Relaxed structures from a DFT study of Mg at the Σ11 (332)[1-10] symmetric tilt grain boundary in bcc Mo

They can include metastable forms and reference structures, such as a clean host or a free molecule. Learned potentials proposed many of the starting structures, and made any amorphous part.

A periodic cell (MgMo151), relaxed in r2SCAN with the first 24 atoms held:
152
Lattice="8.9117 5.225 0 -8.9117 5.225 0 0 0 25.9668" pbc="T T T"
Mo 0 1.098 0.653
Mo -4.456 6.323 0.653
Mo 0 6.323 0.653
Mo 4.456 6.323 0.653
Mo -6.684 4.911 0.96
Mo -2.228 4.911 0.96
Mo 2.228 4.911 0.96
Mo 6.684 4.911 0.96
Mo -4.456 3.46 1.868
Mo 0 3.46 1.868
Mo 4.456 3.46 1.868
Mo 0 8.685 1.868
Mo 0 0.848 24.099
Mo -4.456 6.073 24.099
Mo 0 6.073 24.099
Mo 4.456 6.073 24.099
Mo -2.228 2.299 25.007
Mo 2.228 2.299 25.007
Mo -2.228 7.524 25.007
Mo 2.228 7.524 25.007
Mo -4.456 3.711 25.314
Mo 0 3.711 25.314
Mo 4.456 3.711 25.314
Mo 0 8.936 25.314
Mo -2.229 2.031 2.451
Mo 2.228 2.032 2.454
Mo -2.229 7.255 2.452
Mo 2.227 7.256 2.456
Mo 0.001 0.587 3.148
Mo -4.456 5.812 3.149
Mo 0 5.813 3.149
Mo 4.455 5.812 3.147
Mo -6.683 4.404 3.782
Mo -2.228 4.403 3.785
Mo 2.227 4.403 3.783
Mo 6.685 4.404 3.782
Mo -4.454 2.972 4.492
Mo -0.002 2.972 4.491
Mo 4.459 2.974 4.493
Mo -0.005 8.198 4.493
Mo -2.226 1.547 5.137
Mo 2.23 1.551 5.139
Mo -2.227 6.775 5.143
Mo 2.231 6.777 5.139
Mo 0.005 0.12 5.817
Mo -4.458 5.346 5.818
Mo 0.003 5.346 5.819
Mo 4.454 5.345 5.817
Mo -6.68 3.917 6.485
Mo -2.225 3.927 6.493
Mo 2.227 3.918 6.486
Mo 6.686 3.92 6.497
Mo -0.002 2.496 7.159
Mo -4.455 7.717 7.162
Mo 0.007 7.716 7.161
Mo 4.465 7.721 7.16
Mo -6.679 6.29 7.844
Mo -2.226 6.289 7.835
Mo 2.229 6.29 7.844
Mo 6.687 6.296 7.832
Mo -4.456 4.87 8.492
Mo 0.008 4.87 8.494
Mo 4.453 4.869 8.476
Mo 0.012 10.094 8.477
Mo -2.222 3.441 9.198
Mo 2.223 3.427 9.188
Mo -2.224 8.678 9.17
Mo 2.243 8.652 9.188
Mo -0.006 2.034 9.83
Mo -4.432 7.255 9.834
Mo -0.016 7.255 9.833
Mo 4.472 7.258 9.829
Mo -6.686 5.806 10.525
Mo -2.223 5.8 10.542
Mo 2.241 5.806 10.526
Mo 6.69 5.791 10.517
Mo -4.449 4.388 11.118
Mo 0.005 4.388 11.118
Mo 4.428 4.391 11.091
Mo 0.039 9.617 11.091
Mo -2.225 2.936 12.024
Mo 2.207 2.908 11.986
Mo 2.255 8.133 11.981
Mg -2.226 8.276 12.205
Mo -0.023 1.513 12.333
Mo -4.519 6.739 12.348
Mo 0.068 6.74 12.348
Mo 4.488 6.739 12.332
Mo -4.475 4.111 13.634
Mo 0.016 4.113 13.633
Mo 4.428 4.127 13.632
Mo 0.03 9.351 13.633
Mo -2.228 5.503 13.89
Mo -6.686 5.549 13.958
Mo 2.231 5.549 13.958
Mo 6.685 5.571 13.994
Mo 0.008 1.761 14.861
Mo -4.446 6.976 14.869
Mo -0.013 6.976 14.868
Mo 4.447 6.984 14.86
Mo -2.228 3.189 15.425
Mo 2.233 3.185 15.445
Mo -2.228 8.421 15.44
Mo 2.224 8.408 15.446
Mo -4.454 4.631 16.133
Mo -0.001 4.63 16.133
Mo 4.451 4.63 16.139
Mo 0.005 9.855 16.138
Mo -6.683 6.042 16.777
Mo -2.23 6.039 16.772
Mo 2.224 6.042 16.777
Mo 6.682 6.047 16.772
Mo -0.001 2.248 17.479
Mo -4.455 7.472 17.479
Mo 0.001 7.471 17.479
Mo 4.458 7.473 17.479
Mo -2.229 3.674 18.127
Mo 2.225 3.672 18.13
Mo -2.229 8.895 18.117
Mo 2.228 8.897 18.129
Mo -4.455 5.1 18.805
Mo -0.002 5.101 18.805
Mo 4.456 5.101 18.804
Mo 0 10.326 18.804
Mo -6.684 6.527 19.479
Mo -2.228 6.527 19.478
Mo 2.227 6.527 19.48
Mo 6.684 6.527 19.478
Mo -0.002 7.955 20.15
Mo -4.456 2.728 20.15
Mo -0.001 2.728 20.151
Mo 4.456 2.729 20.15
Mo -6.684 4.158 20.827
Mo -2.228 4.159 20.827
Mo 2.228 4.158 20.827
Mo 6.684 4.158 20.826
Mo -0.002 0.356 21.477
Mo -4.457 5.581 21.476
Mo -0.001 5.581 21.476
Mo 4.454 5.581 21.477
Mo -2.227 1.788 22.183
Mo 2.229 1.787 22.184
Mo -2.227 7.013 22.184
Mo 2.229 7.013 22.184
Mo -4.456 3.197 22.819
Mo -0.001 3.197 22.819
Mo 4.455 3.197 22.819
Mo -0.001 8.422 22.819
Mo -6.685 4.643 23.515
Mo -2.228 4.644 23.515
Mo 2.228 4.643 23.516
Mo 6.683 4.644 23.515

A periodic cell (MgMo151), relaxed in r2SCAN with the first 24 atoms held:
152
Lattice="8.9117 5.225 0 -8.9117 5.225 0 0 0 25.9668" pbc="T T T"
Mo 0 1.098 0.653
Mo -4.456 6.323 0.653
Mo 0 6.323 0.653
Mo 4.456 6.323 0.653
Mo -6.684 4.911 0.96
Mo -2.228 4.911 0.96
Mo 2.228 4.911 0.96
Mo 6.684 4.911 0.96
Mo -4.456 3.46 1.868
Mo 0 3.46 1.868
Mo 4.456 3.46 1.868
Mo 0 8.685 1.868
Mo 0 0.848 24.099
Mo -4.456 6.073 24.099
Mo 0 6.073 24.099
Mo 4.456 6.073 24.099
Mo -2.228 2.299 25.007
Mo 2.228 2.299 25.007
Mo -2.228 7.524 25.007
Mo 2.228 7.524 25.007
Mo -4.456 3.711 25.314
Mo 0 3.711 25.314
Mo 4.456 3.711 25.314
Mo 0 8.936 25.314
Mo -2.228 7.247 2.444
Mo 2.227 7.246 2.45
Mo -2.229 2.022 2.455
Mo 2.227 2.02 2.451
Mo -0.001 0.578 3.149
Mo 4.457 5.802 3.149
Mo -4.453 5.805 3.153
Mo -0.004 5.804 3.154
Mo -6.684 4.389 3.784
Mo -2.228 4.391 3.789
Mo 2.23 4.39 3.784
Mo 6.684 4.387 3.783
Mo -4.458 2.958 4.493
Mo 0.001 2.957 4.494
Mo 4.456 2.954 4.491
Mo 0 8.18 4.491
Mo -2.226 1.532 5.144
Mo 2.227 1.528 5.139
Mo -2.226 6.755 5.149
Mo 2.232 6.753 5.138
Mo -0.003 0.101 5.817
Mo -4.457 5.32 5.819
Mo 0.003 5.321 5.819
Mo 4.463 5.325 5.818
Mo -2.227 3.895 6.488
Mo 2.225 3.894 6.495
Mo -2.226 9.12 6.485
Mo 2.234 9.117 6.495
Mo 0.003 2.467 7.162
Mo -4.455 7.691 7.15
Mo 0.006 7.692 7.151
Mo 4.459 7.691 7.161
Mo -6.685 6.25 7.831
Mo 2.234 6.25 7.832
Mo -2.227 6.266 7.828
Mo 6.687 6.259 7.852
Mo -4.422 4.84 8.502
Mo -0.027 4.842 8.502
Mo 4.471 4.839 8.483
Mo -0.005 10.065 8.482
Mo -2.225 3.365 9.22
Mo 2.241 3.388 9.173
Mo -2.224 8.614 9.203
Mo 2.225 8.614 9.173
Mo 0.007 1.98 9.83
Mo -4.477 7.223 9.806
Mo 0.027 7.224 9.807
Mo 4.457 7.204 9.83
Mo -6.689 5.762 10.513
Mo 2.243 5.762 10.514
Mo 6.689 5.735 10.578
Mg -2.224 5.8 10.729
Mo -4.532 4.297 11.092
Mo 0.087 4.296 11.09
Mo 4.45 4.325 11.065
Mo 0.018 9.55 11.064
Mo -2.223 2.892 12.046
Mo 2.232 2.895 12.062
Mo 2.232 8.12 12.067
Mo 0.011 1.474 12.334
Mo -4.473 6.703 12.301
Mo 0.023 6.702 12.3
Mo 4.452 6.7 12.334
Mo -2.224 8.123 12.582
Mo -4.433 4.167 13.619
Mo -0.023 4.169 13.62
Mo 4.478 4.179 13.603
Mo -0.02 9.404 13.602
Mo -6.679 5.58 13.989
Mo -2.227 5.611 14.018
Mo 2.226 5.577 13.984
Mo 6.685 5.644 14.028
Mo 0.004 1.82 14.839
Mo -4.461 7.046 14.818
Mo 0.006 7.046 14.817
Mo 4.451 7.046 14.839
Mo 2.235 3.235 15.423
Mo 2.221 8.459 15.424
Mo -2.228 3.236 15.453
Mo -2.226 8.46 15.456
Mo -4.455 4.677 16.13
Mo 0.003 4.677 16.129
Mo 4.455 4.675 16.135
Mo 0.003 9.899 16.135
Mo -6.683 6.082 16.77
Mo -2.228 6.082 16.767
Mo 2.226 6.082 16.769
Mo 6.683 6.085 16.78
Mo 0.006 2.287 17.473
Mo -4.455 7.513 17.471
Mo 0.002 7.513 17.471
Mo 4.453 7.512 17.473
Mo -2.228 3.708 18.131
Mo 2.228 3.709 18.126
Mo -2.228 8.932 18.132
Mo 2.228 8.934 18.126
Mo -4.453 5.132 18.803
Mo -0.002 5.133 18.804
Mo 4.455 5.133 18.806
Mo 0.001 10.358 18.806
Mo -2.228 1.335 19.477
Mo 2.228 1.331 19.474
Mo -2.227 6.557 19.477
Mo 2.227 6.556 19.475
Mo -4.458 2.753 20.148
Mo 0 2.753 20.147
Mo 4.453 2.752 20.147
Mo 0.001 7.978 20.147
Mo -6.683 4.179 20.825
Mo -2.228 4.181 20.829
Mo 2.229 4.179 20.825
Mo 6.684 4.179 20.826
Mo -0.001 0.373 21.474
Mo -4.458 5.598 21.473
Mo -0.001 5.598 21.473
Mo 4.455 5.598 21.475
Mo -2.227 1.802 22.183
Mo 2.228 1.801 22.182
Mo -2.227 7.029 22.183
Mo 2.228 7.027 22.183
Mo -4.458 3.207 22.819
Mo 0 3.207 22.818
Mo 4.454 3.207 22.819
Mo 0 8.431 22.819
Mo -6.685 4.652 23.513
Mo -2.229 4.651 23.512
Mo 2.228 4.651 23.513
Mo 6.683 4.651 23.515

A periodic cell (MgMo151), relaxed in r2SCAN with the first 24 atoms held:
152
Lattice="8.9117 5.225 0 -8.9117 5.225 0 0 0 25.9668" pbc="T T T"
Mo 0 1.098 0.653
Mo -4.456 6.323 0.653
Mo 0 6.323 0.653
Mo 4.456 6.323 0.653
Mo -6.684 4.911 0.96
Mo -2.228 4.911 0.96
Mo 2.228 4.911 0.96
Mo 6.684 4.911 0.96
Mo -4.456 3.46 1.868
Mo 0 3.46 1.868
Mo 4.456 3.46 1.868
Mo 0 8.685 1.868
Mo 0 0.848 24.099
Mo -4.456 6.073 24.099
Mo 0 6.073 24.099
Mo 4.456 6.073 24.099
Mo -2.228 2.299 25.007
Mo 2.228 2.299 25.007
Mo -2.228 7.524 25.007
Mo 2.228 7.524 25.007
Mo -4.456 3.711 25.314
Mo 0 3.711 25.314
Mo 4.456 3.711 25.314
Mo 0 8.936 25.314
Mo -2.229 2.019 2.454
Mo 2.227 2.021 2.451
Mo -2.229 7.249 2.454
Mo 2.229 7.246 2.453
Mo -4.459 5.803 3.148
Mo 0.002 5.804 3.149
Mo 0.002 0.577 3.152
Mo 4.454 5.802 3.152
Mo -6.682 4.388 3.782
Mo -2.226 4.393 3.787
Mo 2.228 4.388 3.782
Mo 6.685 4.388 3.789
Mo -4.452 2.959 4.493
Mo -0.004 2.958 4.491
Mo 4.455 2.953 4.488
Mo 0.001 8.178 4.489
Mo -2.226 1.53 5.138
Mo 2.234 1.529 5.149
Mo -2.227 6.752 5.139
Mo 2.227 6.755 5.149
Mo 0.004 0.1 5.81
Mo -4.461 5.323 5.815
Mo 0.01 5.324 5.816
Mo 4.457 5.323 5.81
Mo -2.224 3.892 6.494
Mo 2.228 3.887 6.481
Mo -2.226 9.124 6.473
Mo 2.231 9.111 6.483
Mo -0.002 2.469 7.159
Mo -4.426 7.7 7.18
Mo -0.025 7.702 7.178
Mo 4.467 7.694 7.16
Mo -2.226 6.224 7.838
Mo 2.245 6.249 7.831
Mo -6.693 6.251 7.832
Mo 6.688 6.236 7.851
Mo -4.462 4.824 8.479
Mo 0.015 4.826 8.48
Mo 4.437 4.849 8.488
Mo 0.028 10.075 8.49
Mo -2.222 3.395 9.197
Mo 2.219 3.389 9.191
Mo 2.246 8.614 9.191
Mg -2.223 8.612 9.321
Mo 0.001 1.992 9.828
Mo -4.522 7.177 9.813
Mo 0.075 7.175 9.812
Mo 4.465 7.216 9.826
Mo -2.223 5.751 10.524
Mo -6.665 5.764 10.552
Mo 2.219 5.763 10.553
Mo 6.689 5.82 10.614
Mo -4.448 4.3 11.091
Mo 0.003 4.299 11.09
Mo 4.472 4.334 11.052
Mo -0.004 9.559 11.052
Mo -2.222 2.883 12.057
Mo 2.242 2.888 12.082
Mo 2.222 8.109 12.081
Mo 0.03 1.481 12.341
Mo -4.434 6.705 12.286
Mo -0.019 6.705 12.287
Mo 4.434 6.705 12.339
Mo -2.226 8.104 12.55
Mo -4.46 4.179 13.622
Mo 0.006 4.18 13.621
Mo 4.467 4.184 13.6
Mo -0.01 9.411 13.598
Mo -6.68 5.596 13.995
Mo -2.228 5.594 14.009
Mo 2.227 5.596 13.992
Mo 6.686 5.656 14.028
Mo 0.004 1.833 14.837
Mo -4.458 7.06 14.802
Mo 0.002 7.059 14.803
Mo 4.451 7.058 14.836
Mo 2.234 3.244 15.433
Mo -2.229 3.251 15.439
Mo -2.227 8.464 15.446
Mo 2.222 8.47 15.434
Mo -4.455 4.687 16.132
Mo 0.002 4.686 16.131
Mo 4.456 4.683 16.13
Mo 0.002 9.907 16.129
Mo -6.681 6.094 16.769
Mo -2.228 6.094 16.766
Mo 2.224 6.094 16.769
Mo 6.683 6.093 16.777
Mo 0.003 2.295 17.471
Mo -4.454 7.521 17.469
Mo -0.001 7.521 17.469
Mo 4.454 7.52 17.471
Mo -2.228 3.716 18.13
Mo 2.229 3.718 18.125
Mo -2.228 8.94 18.128
Mo 2.226 8.943 18.126
Mo -4.454 5.139 18.802
Mo -0.001 5.139 18.802
Mo 4.455 5.139 18.806
Mo 0.001 10.364 18.806
Mo -2.229 1.341 19.475
Mo 2.227 1.338 19.474
Mo -2.228 6.562 19.475
Mo 2.228 6.563 19.474
Mo -4.458 2.759 20.147
Mo 0 2.759 20.147
Mo 4.453 2.757 20.143
Mo 0.001 7.983 20.144
Mo -6.684 4.183 20.825
Mo -2.228 4.185 20.828
Mo 2.228 4.184 20.825
Mo 6.684 4.183 20.825
Mo -0.002 0.377 21.472
Mo -4.458 5.603 21.473
Mo -0.002 5.603 21.473
Mo 4.454 5.602 21.472
Mo -2.228 1.806 22.182
Mo 2.228 1.804 22.18
Mo -2.228 7.032 22.181
Mo 2.228 7.03 22.182
Mo -4.458 3.209 22.818
Mo -0.001 3.209 22.818
Mo 4.455 3.209 22.819
Mo -0.001 8.434 22.819
Mo -6.685 4.654 23.511
Mo -2.229 4.654 23.512
Mo 2.227 4.652 23.512
Mo 6.682 4.653 23.512

A periodic cell (MgMo151), relaxed in r2SCAN with the first 24 atoms held:
152
Lattice="8.9117 5.225 0 -8.9117 5.225 0 0 0 25.9668" pbc="T T T"
Mo 0 1.098 0.653
Mo -4.456 6.323 0.653
Mo 0 6.323 0.653
Mo 4.456 6.323 0.653
Mo -6.684 4.911 0.96
Mo -2.228 4.911 0.96
Mo 2.228 4.911 0.96
Mo 6.684 4.911 0.96
Mo -4.456 3.46 1.868
Mo 0 3.46 1.868
Mo 4.456 3.46 1.868
Mo 0 8.685 1.868
Mo 0 0.848 24.099
Mo -4.456 6.073 24.099
Mo 0 6.073 24.099
Mo 4.456 6.073 24.099
Mo -2.228 2.299 25.007
Mo 2.228 2.299 25.007
Mo -2.228 7.524 25.007
Mo 2.228 7.524 25.007
Mo -4.456 3.711 25.314
Mo 0 3.711 25.314
Mo 4.456 3.711 25.314
Mo 0 8.936 25.314
Mo 2.227 2.028 2.447
Mo -2.228 7.253 2.447
Mo -2.229 2.029 2.453
Mo 2.227 7.254 2.453
Mo 0.001 0.587 3.15
Mo -4.457 5.81 3.148
Mo -0.001 5.81 3.15
Mo 4.456 5.811 3.147
Mo -6.685 4.402 3.781
Mo -2.227 4.402 3.783
Mo 2.227 4.401 3.783
Mo 6.684 4.401 3.783
Mo -4.456 2.968 4.493
Mo 0 2.967 4.489
Mo 4.455 2.969 4.483
Mo -0.002 8.194 4.49
Mo -2.227 1.547 5.14
Mo 2.233 1.548 5.145
Mo -2.23 6.772 5.144
Mo 2.23 6.771 5.14
Mo 0 0.116 5.819
Mo -4.456 5.339 5.817
Mo 0.003 5.341 5.82
Mo 4.456 5.336 5.819
Mo -2.223 3.916 6.487
Mo 2.229 3.913 6.489
Mo -2.226 9.138 6.491
Mo 2.226 9.14 6.486
Mo 0.005 2.487 7.161
Mo -4.452 7.714 7.166
Mo 0.001 7.711 7.159
Mo 4.459 7.712 7.164
Mo -6.686 6.281 7.84
Mo -2.223 6.282 7.839
Mo 2.235 6.288 7.84
Mo 6.682 6.287 7.838
Mo -4.453 4.86 8.474
Mo -0.001 4.86 8.493
Mo 4.459 4.853 8.491
Mo 0.01 10.084 8.493
Mo -2.216 3.43 9.185
Mo 2.229 3.435 9.196
Mo -2.221 8.659 9.194
Mo 2.222 8.654 9.184
Mo -0.001 2.011 9.828
Mo -4.453 7.237 9.785
Mo 0.007 7.236 9.828
Mo 4.46 7.237 9.831
Mo 2.232 5.804 10.521
Mo 6.689 5.804 10.519
Mo -6.65 5.821 10.559
Mo -2.251 5.818 10.556
Mo -4.454 4.318 11.075
Mo -0.001 4.374 11.104
Mo 4.463 4.357 11.132
Mo 0.011 9.597 11.103
Mo -2.228 2.935 12.031
Mo 2.142 2.966 12.03
Mo -2.136 8.194 12.031
Mo 2.234 8.158 12.028
Mo -0.01 1.522 12.331
Mo 0.012 6.747 12.331
Mo 4.458 6.731 12.334
Mg -4.451 6.698 12.351
Mo -4.456 4.138 13.626
Mo 4.45 4.116 13.639
Mo -0.021 4.153 13.631
Mo 0.02 9.379 13.63
Mo 2.238 5.545 13.959
Mo 6.673 5.544 13.958
Mo -6.686 5.558 13.959
Mo -2.224 5.558 13.965
Mo -0.005 1.78 14.85
Mo 0.001 7.006 14.848
Mo 4.456 7.004 14.847
Mo -4.458 6.991 14.913
Mo -2.23 3.2 15.445
Mo 2.221 3.198 15.429
Mo -2.224 8.427 15.426
Mo 2.228 8.426 15.444
Mo -0.001 4.647 16.134
Mo -4.458 4.65 16.14
Mo 4.454 4.65 16.132
Mo -0.002 9.873 16.133
Mo -6.696 6.051 16.777
Mo -2.22 6.051 16.777
Mo 2.227 6.056 16.767
Mo 6.679 6.056 16.77
Mo 0.001 2.262 17.478
Mo -4.456 7.496 17.476
Mo -0.003 7.487 17.478
Mo 4.455 7.488 17.476
Mo -2.228 3.685 18.128
Mo 2.225 3.684 18.129
Mo -2.228 8.909 18.128
Mo 2.224 8.91 18.128
Mo -4.457 5.112 18.807
Mo 0.001 5.112 18.807
Mo 4.454 5.11 18.803
Mo -0.002 10.337 18.808
Mo -2.229 1.313 19.477
Mo 2.229 1.315 19.476
Mo -2.233 6.539 19.476
Mo 2.226 6.537 19.477
Mo -4.457 2.738 20.149
Mo -0.001 7.963 20.15
Mo -0.003 2.739 20.151
Mo 4.453 2.738 20.156
Mo -6.685 4.166 20.827
Mo -2.229 4.166 20.827
Mo 2.227 4.167 20.828
Mo 6.683 4.166 20.828
Mo -0.002 0.364 21.474
Mo -4.458 5.586 21.475
Mo -0.003 5.589 21.474
Mo 4.453 5.589 21.476
Mo -2.228 1.793 22.183
Mo 2.227 1.793 22.185
Mo -2.227 7.018 22.185
Mo 2.227 7.018 22.183
Mo -4.457 3.201 22.819
Mo -0.001 3.201 22.819
Mo 4.455 3.201 22.818
Mo -0.001 8.426 22.819
Mo -6.685 4.646 23.513
Mo -2.228 4.646 23.513
Mo 2.226 4.646 23.514
Mo 6.682 4.647 23.514

A periodic cell (MgMo151), relaxed in r2SCAN with the first 24 atoms held:
152
Lattice="8.9117 5.225 0 -8.9117 5.225 0 0 0 25.9668" pbc="T T T"
Mo 0 1.098 0.653
Mo -4.456 6.323 0.653
Mo 0 6.323 0.653
Mo 4.456 6.323 0.653
Mo -6.684 4.911 0.96
Mo -2.228 4.911 0.96
Mo 2.228 4.911 0.96
Mo 6.684 4.911 0.96
Mo -4.456 3.46 1.868
Mo 0 3.46 1.868
Mo 4.456 3.46 1.868
Mo 0 8.685 1.868
Mo 0 0.848 24.099
Mo -4.456 6.073 24.099
Mo 0 6.073 24.099
Mo 4.456 6.073 24.099
Mo -2.228 2.299 25.007
Mo 2.228 2.299 25.007
Mo -2.228 7.524 25.007
Mo 2.228 7.524 25.007
Mo -4.456 3.711 25.314
Mo 0 3.711 25.314
Mo 4.456 3.711 25.314
Mo 0 8.936 25.314
Mo 2.227 2.015 2.447
Mo -2.228 7.24 2.45
Mo -2.229 2.017 2.452
Mo 2.227 7.241 2.451
Mo -0.001 0.57 3.149
Mo 0 5.795 3.149
Mo 4.456 5.797 3.147
Mo -4.456 5.797 3.152
Mo -6.682 4.38 3.784
Mo -2.228 4.38 3.784
Mo 2.231 4.383 3.788
Mo 6.682 4.382 3.787
Mo -4.457 2.94 4.493
Mo -0.001 2.944 4.491
Mo 4.454 2.943 4.49
Mo 0 8.169 4.492
Mo -2.225 1.512 5.144
Mo 2.224 1.516 5.141
Mo -2.222 6.742 5.142
Mo 2.228 6.737 5.143
Mo -0.002 0.079 5.816
Mo -4.455 5.303 5.819
Mo 0.003 5.304 5.818
Mo 4.457 5.303 5.823
Mo -2.23 3.879 6.489
Mo 2.223 3.873 6.488
Mo -2.222 9.098 6.488
Mo 2.234 9.105 6.491
Mo -4.454 7.662 7.145
Mo 0.004 2.445 7.168
Mo 0.001 7.672 7.168
Mo 4.457 7.66 7.162
Mo -6.7 6.233 7.833
Mo -2.211 6.234 7.834
Mo 2.225 6.239 7.848
Mo 6.691 6.239 7.849
Mo 4.458 4.809 8.435
Mo -4.452 4.796 8.487
Mo -0.002 4.806 8.489
Mo 0.006 10.03 8.489
Mo -2.228 3.372 9.187
Mo 2.25 3.39 9.217
Mo -2.245 8.614 9.218
Mo 2.234 8.598 9.188
Mo -4.455 7.112 9.749
Mo 0.004 1.959 9.822
Mo 0.001 7.183 9.824
Mo 4.46 7.153 9.855
Mo -6.681 5.733 10.558
Mo -2.224 5.732 10.563
Mo 2.187 5.756 10.572
Mo 6.73 5.757 10.573
Mg 4.458 4.21 11.028
Mo -4.453 4.265 11.066
Mo -0.017 4.285 11.066
Mo 0.021 9.511 11.065
Mo -2.228 2.871 12.1
Mo 2.241 8.098 12.095
Mo 0.011 1.464 12.322
Mo -4.452 6.69 12.26
Mo -0.002 6.688 12.321
Mo 4.457 6.703 12.36
Mo 2.221 2.842 12.522
Mo -2.208 8.069 12.521
Mo -4.448 4.228 13.601
Mo 0.027 4.207 13.601
Mo 4.463 4.216 13.605
Mo -0.011 9.432 13.599
Mo -6.681 5.623 14.032
Mo -2.217 5.623 14.031
Mo 2.231 5.661 14.038
Mo 6.695 5.662 14.035
Mo 0.013 1.862 14.82
Mo -4.449 7.099 14.793
Mo 0 7.086 14.82
Mo 4.462 7.104 14.825
Mo -2.216 3.273 15.436
Mo 2.238 3.26 15.45
Mo -2.223 8.485 15.45
Mo 2.229 8.498 15.436
Mo -4.449 4.715 16.131
Mo 0.009 4.704 16.139
Mo 4.462 4.712 16.123
Mo 0.004 9.929 16.138
Mo -6.676 6.113 16.775
Mo -2.226 6.113 16.775
Mo 2.232 6.114 16.778
Mo 6.689 6.114 16.777
Mo 0.008 2.314 17.475
Mo -4.45 7.541 17.469
Mo 0.004 7.539 17.474
Mo 4.461 7.537 17.473
Mo -2.223 3.733 18.13
Mo 2.238 3.737 18.129
Mo -2.229 8.961 18.128
Mo 2.233 8.957 18.13
Mo -4.451 5.153 18.806
Mo 0.003 5.154 18.808
Mo 4.46 5.155 18.814
Mo 0.006 10.379 18.807
Mo -2.225 1.354 19.479
Mo 2.232 1.351 19.478
Mo -2.226 6.576 19.479
Mo 2.231 6.579 19.479
Mo -4.454 2.773 20.149
Mo 0.001 2.771 20.146
Mo 4.458 2.768 20.147
Mo 0.002 7.996 20.147
Mo -6.681 4.195 20.828
Mo -2.226 4.195 20.828
Mo 2.23 4.194 20.829
Mo 6.687 4.193 20.829
Mo 0.001 0.385 21.475
Mo -4.455 5.611 21.475
Mo 0 5.611 21.475
Mo 4.456 5.611 21.474
Mo -2.226 1.812 22.181
Mo 2.229 1.812 22.182
Mo -2.226 7.038 22.183
Mo 2.23 7.037 22.182
Mo -4.456 3.214 22.819
Mo 0 3.214 22.819
Mo 4.456 3.214 22.82
Mo 0.001 8.439 22.82
Mo -6.684 4.658 23.512
Mo -2.228 4.657 23.512
Mo 2.228 4.657 23.512
Mo 6.683 4.658 23.512
